Relaxed surfaces of ScPd (Pm-3m)

Miller indices refer to the conventional cell with roughly a = 3.3 Å. A slab's termination, or an adsorbate's site, needn't be the most stable one. Unless it was free, the lattice is the bulk crystal's, which may come from another functional.

A (110) slab (4 Pd and 4 Sc atoms), relaxed in RPBE:
8
Lattice="3.3479 0 0 0 4.7346 0 0 0 22.0019" pbc="T T F"
Sc 0 0 7.466
Pd 1.674 2.367 7.677
Pd 1.674 0 9.767
Sc 0 2.367 9.839
Sc 0 0 12.163
Pd 1.674 2.367 12.235
Pd 1.674 0 14.325
Sc 0 2.367 14.536

A (110) slab with H added as an adsorbate (1 H, 8 Pd and 8 Sc atoms), relaxed in RPBE with the first 8 atoms held:
17
Lattice="3.3479 4.7346 0 -3.3479 4.7346 0 0 0 22.0019" pbc="T T F"
Sc 0 0 6.216
Sc 0 4.735 6.216
Pd -1.674 2.367 6.427
Pd 1.674 2.367 6.427
Pd -1.674 4.735 8.517
Pd 1.674 4.735 8.517
Sc 0 2.367 8.589
Sc 0 7.102 8.589
Sc 0 4.732 10.925
Sc 0 9.466 10.925
Pd -1.674 7.096 10.962
Pd 1.674 7.1 10.984
Pd 1.674 4.593 13.049
Pd -1.674 4.862 13.057
Sc -0.087 2.363 13.381
Sc 0.087 7.098 13.381
H -1.674 2.395 14.599

A (110) slab with H added as an adsorbate (1 H, 8 Pd and 8 Sc atoms), relaxed in RPBE with the first 8 atoms held:
17
Lattice="3.3479 4.7346 0 -3.3479 4.7346 0 0 0 22.0019" pbc="T T F"
Sc 0 0 6.216
Sc 0 4.735 6.216
Pd -1.674 2.367 6.427
Pd 1.674 2.367 6.427
Pd -1.674 4.735 8.517
Pd 1.674 4.735 8.517
Sc 0 2.367 8.589
Sc 0 7.102 8.589
Sc -0.004 0.052 10.917
Sc 0.003 4.786 10.916
Pd 1.674 2.411 10.955
Pd -1.675 2.504 11.04
Pd 1.673 4.843 13.044
Pd -1.674 4.729 13.168
Sc 0.038 2.413 13.322
Sc -0.038 7.148 13.322
H -1.675 6.261 14.331

A (110) slab with H added as an adsorbate (1 H, 8 Pd and 8 Sc atoms), relaxed in RPBE with the first 8 atoms held:
17
Lattice="3.3479 4.7346 0 -3.3479 4.7346 0 0 0 22.0019" pbc="T T F"
Sc 0 0 6.216
Sc 0 4.735 6.216
Pd -1.674 2.367 6.427
Pd 1.674 2.367 6.427
Pd -1.674 4.735 8.517
Pd 1.674 4.735 8.517
Sc 0 2.367 8.589
Sc 0 7.102 8.589
Sc 0.018 4.735 10.897
Sc 3.33 4.735 10.897
Pd -1.674 2.448 11.051
Pd -1.674 7.021 11.051
Pd 1.674 4.735 13.056
Pd -1.674 4.735 13.165
Sc 0 2.367 13.347
Sc 0 7.102 13.347
H -1.674 4.735 14.818

A (110) slab with CO added as an adsorbate (1 C, 1 O, 8 Pd and 8 Sc atoms), relaxed in RPBE with the first 8 atoms held:
18
Lattice="3.3479 4.7346 0 -3.3479 4.7346 0 0 0 22.0019" pbc="T T F"
Sc 0 0 6.216
Sc 0 4.735 6.216
Pd -1.674 2.367 6.427
Pd 1.674 2.367 6.427
Pd -1.674 4.735 8.517
Pd 1.674 4.735 8.517
Sc 0 2.367 8.589
Sc 0 7.102 8.589
Sc -0.001 0.005 10.943
Sc -0.005 4.704 10.925
Pd -1.693 7.057 10.918
Pd -1.666 2.382 10.971
Pd 1.625 4.756 13.004
Pd -1.605 4.634 13.139
Sc -0.045 7.088 13.342
Sc -0.022 2.334 13.551
C -1.53 6.228 14.638
O 0.776 1.553 15.353

A (110) slab with CO added as an adsorbate (1 C, 1 O, 8 Pd and 8 Sc atoms), relaxed in RPBE with the first 8 atoms held:
18
Lattice="3.3479 4.7346 0 -3.3479 4.7346 0 0 0 22.0019" pbc="T T F"
Sc 0 0 6.216
Sc 0 4.735 6.216
Pd -1.674 2.367 6.427
Pd 1.674 2.367 6.427
Pd -1.674 4.735 8.517
Pd 1.674 4.735 8.517
Sc 0 2.367 8.589
Sc 0 7.102 8.589
Sc 0 4.683 10.862
Pd -1.651 7.045 11.013
Pd 1.651 7.045 11.013
Sc 0 9.455 10.959
Pd -1.436 4.687 13.102
Pd 1.436 4.687 13.102
Sc 0 2.204 13.43
Sc 0 7.235 13.374
C 0 9.285 14.203
O 0 0.847 14.993

A (110) slab with CO added as an adsorbate (1 C, 1 O, 8 Pd and 8 Sc atoms), relaxed in RPBE with the first 8 atoms held:
18
Lattice="3.3479 4.7346 0 -3.3479 4.7346 0 0 0 22.0019" pbc="T T F"
Sc 0 0 6.216
Sc 0 4.735 6.216
Pd -1.674 2.367 6.427
Pd 1.674 2.367 6.427
Pd -1.674 4.735 8.517
Pd 1.674 4.735 8.517
Sc 0 2.367 8.589
Sc 0 7.102 8.589
Pd 1.668 2.367 10.883
Sc -0.009 4.753 10.938
Sc -0.009 9.451 10.938
Pd 1.671 7.102 10.972
Pd -1.689 4.691 13.049
Pd 1.659 4.778 13.049
Sc 0.057 2.367 13.379
Sc 0.003 7.102 13.52
C 1.54 2.367 14.935
O -0.752 7.102 15.569

A (110) slab with CO added as an adsorbate (1 C, 1 O, 8 Pd and 8 Sc atoms), relaxed in RPBE with the first 8 atoms held:
18
Lattice="3.3479 4.7346 0 -3.3479 4.7346 0 0 0 22.0019" pbc="T T F"
Sc 0 0 6.216
Sc 0 4.735 6.216
Pd -1.674 2.367 6.427
Pd 1.674 2.367 6.427
Pd -1.674 4.735 8.517
Pd 1.674 4.735 8.517
Sc 0 2.367 8.589
Sc 0 7.102 8.589
Sc 0 4.734 10.918
Sc 0 9.457 10.913
Pd -1.658 2.353 10.976
Pd 1.658 2.353 10.976
Pd -1.688 4.73 13.061
Pd 1.688 4.73 13.061
Sc 0 2.375 13.311
Sc 0 7.08 13.362
C 0 7.833 15.539
O 0 8.196 16.637
